Relaxed structures: amorphous Si57Y30Mg13 oxynitride with 55% N

A learned potential made each cell by melting and quenching, and DFT then relaxed it at 0 K.

A cell of the glass, with its volume free (Mg5N31O26Si24Y13), relaxed in r2SCAN+rVV10:
99
Lattice="10.6876 0 0 0 10.6876 0 0 0 10.6876" pbc="T T T"
N 5.125 4.168 0.074
N 7.516 5.906 0.25
N 9.681 10.197 0.328
O 6.484 0.53 0.545
Y 9.035 1.912 0.596
O 10.235 5.522 0.71
O 1.879 5.104 0.786
Mg 3.798 5.592 0.784
Si 5.966 9.678 0.789
Si 6.466 4.757 1.008
N 2.792 1.68 1.132
Y 4.929 2.029 1.184
Si 8.854 6.232 1.165
Mg 1.087 6.993 1.296
N 7.314 3.325 1.543
O 9.572 7.737 1.531
O 7.33 8.951 1.508
Mg 1.295 0.284 1.579
Si 8.991 9.317 1.552
N 4.777 9.481 1.99
O 3.034 7.384 2.063
Y 1.575 3.178 2.228
O 10.507 1.434 2.337
N 5.805 5.682 2.353
O 3.49 4.262 2.764
O 8.594 5.941 2.782
Si 3.416 8.93 2.768
N 1.876 9.642 2.944
Si 7.054 2.904 3.195
Mg 6.279 8.639 3.213
N 9.229 9.811 3.167
N 5.432 2.302 3.491
Si 7.061 5.654 3.494
Si 9.579 0.758 3.566
N 8.155 1.692 3.705
Y 3.906 6.187 3.931
Si 4.114 3.264 4.027
O 0.533 4.154 4.03
Y 9.273 7.792 4.118
N 7.394 4.207 4.317
N 6.911 7.082 4.421
Si 1.772 8.954 4.503
N 0.744 7.59 4.568
N 3.552 8.603 4.588
N 2.651 2.654 4.661
O 6.002 9.641 4.799
O 10.402 1.141 4.911
Y 9.448 3.281 5.037
O 4.67 4.524 4.964
Si 1.664 3.926 5.273
Y 6.6 0.947 5.43
N 2.254 5.506 5.694
Mg 1.432 1.338 5.889
Si 0.893 6.519 5.884
Si 4.794 9.218 5.865
O 1.462 9.856 5.884
Si 6.842 7.383 6.105
Y 6.204 4.245 6.407
N 10.115 5.616 6.377
N 8.595 8.154 6.353
O 5.127 2.321 6.457
O 7.922 2.69 6.639
N 0.704 3.266 6.578
N 5.266 7.758 6.672
O 8.028 0.04 6.884
N 4.896 10.553 6.937
N 7.306 6.097 7.144
Si 8.931 6.595 7.225
N 1.132 7.436 7.343
Si 4.207 1.359 7.421
Si 1.325 9.154 7.405
O 2.592 1.347 7.478
Si 8.869 9.49 7.509
Si 0.037 4.407 7.6
Y 3.431 6.441 7.737
O 4.523 4.589 8.057
Si 8.142 2.879 8.241
O 2.75 9.187 8.156
N 10.54 9.754 8.158
O 9.401 3.866 8.395
O 6.772 3.673 8.66
Y 6.478 0.094 8.843
N 9.358 6.902 8.793
O 7.939 9.153 8.812
N 0.905 5.239 8.905
Si 0.335 6.938 8.899
N 4.625 1.932 9.069
O 8.231 1.625 9.226
Si 5.178 3.577 9.175
Y 6.896 7.272 9.28
Y 2.136 1.806 9.702
O 3.766 6.755 9.817
Si 0.141 9.553 9.925
N 5.542 9.055 9.995
N 0.877 7.97 10.159
Y 3.301 8.796 10.201
O 1.492 10.468 10.299
Si 0.626 4.584 10.504
N 0.346 2.96 10.685

A cell of the glass, with its volume free (Mg6N33O26Si25Y13), relaxed in r2SCAN+rVV10:
103
Lattice="10.8384 0 0 0 10.8384 0 0 0 10.8384" pbc="T T T"
Si 6.114 1.643 0.14
N 9.854 6.425 0.216
Mg 0.676 1.155 0.348
Y 10.183 3.651 0.315
N 4.683 0.758 0.373
N 7.618 1.044 0.468
Mg 3.544 6.195 0.689
Si 0.591 6.359 0.876
N 7.248 7.112 0.859
N 5.845 3.132 0.983
Y 3.517 2.825 1.268
O 8.369 4.423 1.327
Si 8.536 6.047 1.275
O 10.016 1.959 1.585
N 3.547 9.36 1.566
O 1.073 10.564 1.729
Si 1.871 9.1 1.79
O 0.566 5.052 1.893
O 1.167 7.565 1.883
Si 4.344 10.837 1.926
O 9.187 8.93 1.998
Mg 9.837 10.758 2.079
Y 5.506 8.093 2.25
O 4.398 6.016 2.393
Y 7.788 2.603 2.504
O 5.745 10.336 2.61
N 3.43 1.146 2.751
O 9.022 6.39 2.817
O 3.338 3.778 3.328
Si 8.972 7.983 3.281
Mg 1.627 0.532 3.508
O 1.834 9.214 3.648
Si 3.799 5.339 3.761
O 7.455 8.183 3.849
O 8.094 0.823 4.014
Y 0.4 5.734 4.011
Si 3.6 2.175 4.132
N 10.587 10.803 4.213
O 2.603 6.327 4.27
N 10.239 7.97 4.436
O 5.035 8.062 4.383
N 5.227 2.142 4.57
N 7.529 3.766 4.597
Si 0.416 9.303 4.551
Y 6.292 10.364 4.709
N 10.105 2.652 4.772
Si 9.454 1 4.935
N 5.05 5.08 4.926
Mg 6.475 6.8 4.888
N 2.186 1.821 4.955
Si 5.957 3.525 5.147
Si 9.001 3.873 5.455
O 9.505 5.452 5.452
Y 3.272 8.284 5.525
Si 0.895 2.684 5.59
O 4.264 10.338 5.601
N 1.318 4.317 5.695
O 1.05 9.188 6.069
N 9.093 0.61 6.694
Si 4.912 5.382 6.664
N 7.506 9.05 6.732
Y 10.011 7.613 6.756
Si 1.926 5.202 6.939
N 6.24 6.459 6.909
N 5.649 3.675 6.975
N 0.471 1.867 7.075
N 8.901 3.428 7.104
N 3.429 6.028 7.107
N 6.227 0.585 7.177
O 0.943 6.5 7.204
Si 4.448 10.62 7.2
Mg 0.44 10.586 7.324
Si 7.739 10.599 7.406
Si 9.693 2.071 7.662
Si 7.062 7.731 7.679
Si 5.479 2.085 7.768
N 3.751 9.208 7.916
N 4.002 1.26 7.97
Y 7.599 4.861 7.999
O 8.478 6.921 8.15
O 1.873 4.346 8.403
Y 2.064 2.095 8.524
N 10.803 8.81 8.606
Y 2.117 7.588 8.695
O 8.07 10.5 9.019
O 6.634 8.076 9.255
N 1.526 0.23 9.45
N 9.553 2.029 9.379
O 5.975 2.558 9.385
N 6.422 5.311 9.819
Si 0.492 9.805 9.861
Si 2.237 4.478 10.032
Y 3.557 10.077 10.019
Si 8.807 0.694 10.147
Y 8.852 8.422 10.341
Si 5.534 4.051 10.412
N 3.894 4.408 10.394
Si 6.205 6.891 10.369
N 1.776 6.05 10.509
N 1.588 3.043 10.717
O 1.628 8.851 10.702
O 4.737 7.46 10.787
N 9.993 10.427 10.755

A cell of the glass, with its volume free (Mg5N31O26Si24Y13), relaxed in r2SCAN+rVV10:
99
Lattice="10.745 0 0 0 10.745 0 0 0 10.745" pbc="T T T"
Y 9.803 1.452 0.14
Si 2.758 8.35 0.111
O 8.673 9.607 0.138
O 4.363 4.368 0.207
O 1.482 5.651 0.169
N 1.085 8.717 0.445
Y 2.653 1.095 0.623
Si 6.296 2.131 0.703
N 6.475 6.129 0.833
O 0.792 2.503 0.9
O 6.151 9.651 0.949
N 7.681 1.172 0.976
O 3.425 7.461 1.34
Si 7.666 10.268 1.253
Y 10.7 6.738 1.38
Y 2.988 5.198 1.825
Si 0.898 9.677 1.846
O 3.112 2.652 1.985
N 10.41 0.163 2.091
N 9.279 3.49 2.087
N 5.78 2.361 2.308
Si 0.257 3.303 2.262
O 0.885 4.811 2.366
O 8.712 6.347 2.43
N 2.362 10.332 2.408
Si 6.903 6.249 2.465
N 10.735 8.558 2.934
N 7.966 9.885 2.925
Si 4.298 2.66 3.062
Si 8.794 4.759 3.13
Y 7.914 1.921 3.158
N 6.178 7.582 3.216
Y 3.808 8.604 3.229
Si 9.671 9.947 3.288
N 7.107 4.848 3.47
O 2.097 6.964 3.6
N 0.495 2.558 3.785
N 3.988 4.133 3.917
Si 6.893 8.899 3.994
O 3.969 1.408 4.237
Si 0.975 7.967 4.215
Y 1.499 0.648 4.267
N 5.514 9.81 4.544
N 9.63 4.833 4.611
O 1.956 9.178 4.839
N 9.949 10.387 4.93
Si 5.266 0.665 4.976
Si 0.03 3.635 5.011
N 6.601 1.788 5.065
Mg 8.434 6.423 5.204
Y 6.096 4.084 5.348
Si 3.125 4.168 5.374
N 7.898 8.455 5.363
N 10.587 7.624 5.484
N 1.499 4.28 5.768
Si 9.47 8.952 5.802
O 10.153 2.859 6.323
O 6.944 5.772 6.383
Mg 0.782 6.089 6.415
N 4.204 4.133 6.616
Mg 1.137 8.936 6.622
O 5.119 0.675 6.689
Si 6.634 1.48 6.782
O 2.27 7.208 6.933
O 1.25 1.119 6.955
Y 6.298 9.14 7.057
O 7.631 0.268 7.159
Y 9.714 0.896 7.247
O 4.606 7.857 7.431
O 9.953 9.312 7.386
N 6.703 2.869 7.682
Mg 4.076 5.903 7.664
Y 0.949 3.304 7.939
N 2.497 9.73 7.856
Si 7.008 5.925 7.994
Si 3.113 8.21 7.965
O 7.41 7.505 8.185
Si 1.85 0.415 8.334
N 0.37 5.587 8.42
N 8.325 4.991 8.614
O 2.705 4.669 8.714
Y 4.551 3.199 8.762
Si 7.874 3.303 8.906
N 5.654 5.486 8.914
O 2.634 1.723 9.029
N 9.317 2.422 8.961
Si 9.637 5.898 9.125
O 6.062 9.661 9.208
O 0.474 0.24 9.326
Si 1.832 5.891 9.374
N 2.758 7.352 9.414
Mg 10.347 9.034 9.745
N 9.487 7.109 10.204
N 6.715 3.403 10.334
Y 7.26 7.87 10.322
Si 5.177 10.224 10.423
O 5.14 1.186 10.577
Si 5.846 4.961 10.563
N 3.605 9.799 10.597

A cell of the glass, with its volume free (Mg6N32O26Si25Y12), relaxed in r2SCAN+rVV10:
101
Lattice="10.7464 0 0 0 10.7464 0 0 0 10.7464" pbc="T T T"
Mg 3.88 3.584 0.108
Mg 0.4 7.179 0.1
Si 10.29 3.669 0.357
Si 6.922 9.822 0.364
Y 7.855 6.417 0.684
Si 5.588 1.671 0.822
N 8.827 2.799 0.782
N 5.278 6.366 0.844
N 3.638 8.983 0.836
N 8.383 10.717 0.751
O 9.706 8.172 1.213
O 4.023 1.718 1.327
Y 1.696 1.621 1.463
N 1.593 6.581 1.547
Si 4.668 7.845 1.496
N 6.372 8.706 1.625
Si 9.459 9.758 1.658
N 0.559 3.795 1.775
O 3.242 4.276 1.865
O 7.152 4.641 1.897
Si 7.799 3.153 2.05
Si 1.762 4.974 2.116
Mg 4.034 10.546 2.079
N 6.528 1.989 2.277
N 10.722 10.673 2.259
Y 5.155 5.025 2.95
O 2.382 0.22 3.012
O 7.975 6.922 2.968
Si 2.301 7.089 3.026
Si 7.299 8.423 3.033
N 4.027 7.304 3.076
O 8.539 9.521 3.101
O 8.744 3.124 3.365
Si 1.077 10.131 3.454
Y 10.139 7.068 3.58
Mg 10.522 3.882 3.657
N 4.965 0.192 3.831
N 1.661 5.534 3.797
N 1.343 8.398 3.842
Si 5.99 1.506 3.86
Y 9.399 1.116 4.008
O 6.52 8.525 4.417
O 0.477 0.014 4.832
N 5.349 2.936 4.756
O 5.829 5.815 4.868
N 7.318 1.223 5.037
O 9.803 5.15 5.043
N 10.531 2.606 5.313
Y 4.757 7.58 5.305
O 3.001 9.606 5.344
Si 4.188 10.702 5.282
N 9.253 7.903 5.36
Si 1.887 8.435 5.56
Y 7.791 6.157 5.728
O 3.423 1.312 5.921
Si 6.73 2.621 5.916
Mg 1.312 1.353 6.029
Y 7.424 9.748 5.987
Si 9.557 3.788 6.105
Y 1.439 5.138 6.093
N 2.713 7.086 6.112
Si 4.277 2.78 6.205
N 7.847 3.803 6.37
O 5.192 10.055 6.405
O 0.785 8.752 6.703
N 3.101 3.823 6.785
Si 10.03 8.038 6.861
O 6.765 7.698 7.104
N 5.607 2.413 7.264
O 9.141 9.31 7.463
N 10.284 4.011 7.595
O 1.008 1.188 7.898
N 9.943 6.735 7.874
O 7.178 10.677 8.004
Mg 10.032 2.07 8.183
Y 2.814 7.352 8.411
Y 5.045 0.375 8.484
Si 2.831 4.188 8.498
N 1.59 5.421 8.503
Si 10.576 5.349 8.621
Si 6.686 7.541 8.723
Y 6.891 3.657 8.772
O 3.497 9.613 8.811
Si 8.404 9.925 8.765
O 5.042 7.54 9.081
O 8.293 2.124 9.157
N 4.144 5.006 9.263
O 9.573 0.111 9.359
Si 1.524 1.522 9.402
N 6.893 5.944 9.369
N 2.665 2.776 9.455
N 7.503 8.75 9.727
Si 5.206 6.057 9.932
O 1.571 8.357 9.881
N 0.045 2.172 10.261
N 10.049 5.214 10.322
Si 2.675 9.542 10.268
N 1.993 0.311 10.485
Si 9.092 1.39 10.47
O 5.752 2.961 10.578
N 5.786 0.235 10.7

A cell of the glass, with its volume free (Mg6N31O25Si23Y13), relaxed in r2SCAN+rVV10:
98
Lattice="10.7516 0 0 0 10.7516 0 0 0 10.7516" pbc="T T T"
Y 3.655 5.71 0.018
Si 7.344 10.413 0
N 6.842 1.369 0.117
Si 5.374 2.272 0.318
O 10.742 5.745 0.301
N 9.061 10.323 0.378
O 0.592 8.916 0.68
Si 6.492 5.228 0.827
Si 2.134 8.114 0.896
N 5.377 3.872 1.014
N 3.956 1.434 1.096
N 6.542 9.446 1.145
N 5.595 6.637 1.17
Mg 4.611 10.097 1.203
Y 8.35 2.681 1.289
N 2.375 6.622 1.683
O 2.966 9.198 1.821
Si 6.575 7.943 1.92
N 8.317 7.299 1.974
O 1.486 1.44 2.068
N 7.394 4.687 2.216
O 9.728 1.372 2.325
Y 9.399 9.546 2.427
Si 3.075 1.825 2.592
Si 5.957 3.792 2.723
O 9.827 4.736 2.825
Y 1.26 5.088 2.766
O 6.406 2.243 2.859
Si 8.526 5.811 2.879
N 2.959 3.456 2.985
Y 4.14 6.86 3.224
Si 0.307 1.184 3.265
N 5.869 8.176 3.523
O 0.444 10.332 3.534
Mg 2.313 9.771 3.627
N 5.23 4.742 3.903
N 3.397 0.833 3.984
O 8.152 10.12 3.99
Mg 7.107 1.019 4.305
Si 3.662 4.13 4.395
O 0.487 6.871 4.413
Mg 9.51 3.666 4.492
N 8.448 6.141 4.539
N 0.279 2.24 4.554
N 2.701 5.505 4.6
N 2.931 8.233 4.807
Y 7.579 8.242 4.841
N 7.851 2.785 5.154
Si 9.901 6.521 5.342
Si 2.017 6.895 5.285
Si 4.075 1.429 5.474
O 5.601 0.693 5.595
N 4.133 3.145 5.772
Y 4.546 9.313 5.825
Y 6.375 4.213 5.863
O 10.316 5.001 5.872
Si 0.448 2.013 6.186
O 9.616 7.802 6.28
Si 8.293 2.108 6.625
O 8.237 0.51 6.697
O 0.86 0.566 6.762
O 1.642 6.68 6.839
O 6.878 8.701 6.799
O 1.375 3.32 6.861
N 3.543 0.719 6.968
N 9.848 2.667 7.087
Si 10.704 4.16 7.21
O 7.249 5.297 7.498
Y 9.086 9.512 7.629
Si 2.112 0.334 7.822
O 7.231 2.643 7.792
N 4.636 8.625 7.944
Y 5.878 0.847 8.141
Y 3.285 3.389 8.114
O 2.119 9.469 8.149
Si 6.265 8.609 8.351
N 10.412 5.006 8.576
Y 0.842 7.045 8.743
O 4.871 5.16 8.83
Si 6.455 5.663 8.847
Mg 8.537 3.804 8.92
O 6.619 7.253 9.138
Si 3.442 8.987 9.078
N 7.101 9.915 9.083
O 10.598 10.423 9.139
N 2.046 1.377 9.23
N 9.664 7.991 9.359
N 4.621 2.259 9.508
O 1.948 4.418 9.856
N 4.047 10.276 9.97
Si 3.483 1.084 10.123
Si 0.253 4.449 10.104
N 2.74 7.748 10.052
N 7.429 5.061 10.173
Si 10.123 9.298 10.254
N 10.022 3.102 10.498
Y 0.279 1.195 10.722
Mg 8.941 6.614 10.653

A cell of the glass, with its volume free (Mg5N31O26Si24Y13), relaxed in r2SCAN+rVV10:
99
Lattice="10.6264 0 0 0 10.6264 0 0 0 10.6264" pbc="T T T"
Si 1.297 5.457 0.001
O 3.952 3.197 0.261
Y 4.783 5.89 0.273
O 10.621 6.497 0.286
Si 9.837 7.98 0.547
O 0.326 9.255 0.501
Y 3.177 0.999 0.677
O 2.723 5.778 0.755
Si 0.132 2.507 0.96
N 0.914 4.051 0.997
O 7.343 5.192 1.137
Y 7.635 0.986 1.159
N 3.51 9.448 1.21
O 6.465 9.421 1.345
N 1.006 1.129 1.518
O 6.265 2.817 1.539
N 9.297 2.66 1.835
Mg 2.92 3.956 1.781
Si 0.207 10.265 1.867
O 9.2 10.377 1.984
Y 9.742 5.111 2.105
N 9.216 7.606 2.089
Si 4.949 9.116 2.082
N 4.709 7.42 2.279
Si 6.675 4.187 2.375
O 3.593 2.037 2.581
Mg 2.533 8.003 2.666
N 5.155 4.846 2.826
N 0.943 6.551 3.114
N 0.773 9.302 3.152
Si 10.444 7.85 3.28
Y 7.676 9.094 3.329
Si 8.642 2.433 3.486
N 7.871 4.045 3.534
Si 5.32 6.502 3.527
N 5.065 9.986 3.535
N 7.451 1.162 3.637
Mg 5.3 1.499 3.756
O 2.525 4.422 3.752
O 6.841 6.947 3.901
Y 2.118 1.976 4.153
Si 4.21 4.366 4.324
Si 1.24 5.457 4.352
N 9.538 7.928 4.709
N 3.045 8.292 4.727
N 9.693 2.123 4.83
N 10.379 4.754 4.767
Si 4.006 9.728 4.876
N 4.463 5.964 4.982
N 4.557 2.982 5.13
Y 8.274 5.75 5.083
N 2.727 0.246 5.22
Y 1.068 9.437 5.537
O 1.893 6.032 5.734
Si 3.259 6.976 5.721
O 7.448 9.174 5.733
Si 10.412 3.326 5.786
Y 8.119 0.893 5.974
O 1.4 3.043 5.996
Si 8.986 8.522 6.198
N 4.923 9.893 6.292
N 9.719 9.965 6.658
O 7.122 5.061 6.922
Si 6.241 9.2 6.968
N 8.747 7.063 7.069
Y 5.304 3.741 7.292
N 6.055 7.532 7.347
Y 3.498 0.599 7.442
O 6.533 1.864 7.383
N 9.873 3.524 7.439
N 3.271 7.429 7.39
Mg 10.324 5.94 7.742
Si 7.32 6.479 7.707
O 0.656 7.871 7.676
O 1.312 0.791 7.996
O 3.647 2.628 8.119
Y 1.603 3.094 8.186
Si 4.69 7.147 8.271
N 6.899 9.972 8.309
Si 1.908 7.157 8.415
O 4.621 5.573 8.615
Si 6.856 0.973 8.755
Y 10.303 10.219 8.782
Si 9.352 2.84 8.933
N 1.412 5.524 8.898
N 8.498 1.394 9.176
O 7.385 6.295 9.374
O 3.383 10.308 9.42
N 6.21 3.944 9.687
O 8.957 4.221 9.82
N 4.868 7.929 9.804
O 2.229 7.973 9.793
O 0.076 2.388 9.868
O 8.843 8.513 10.027
Mg 6.854 8.718 9.983
Si 7.496 4.833 10.116
N 5.858 1.203 10.155
Si 3.522 8.905 10.215
Si 5.499 2.775 10.597
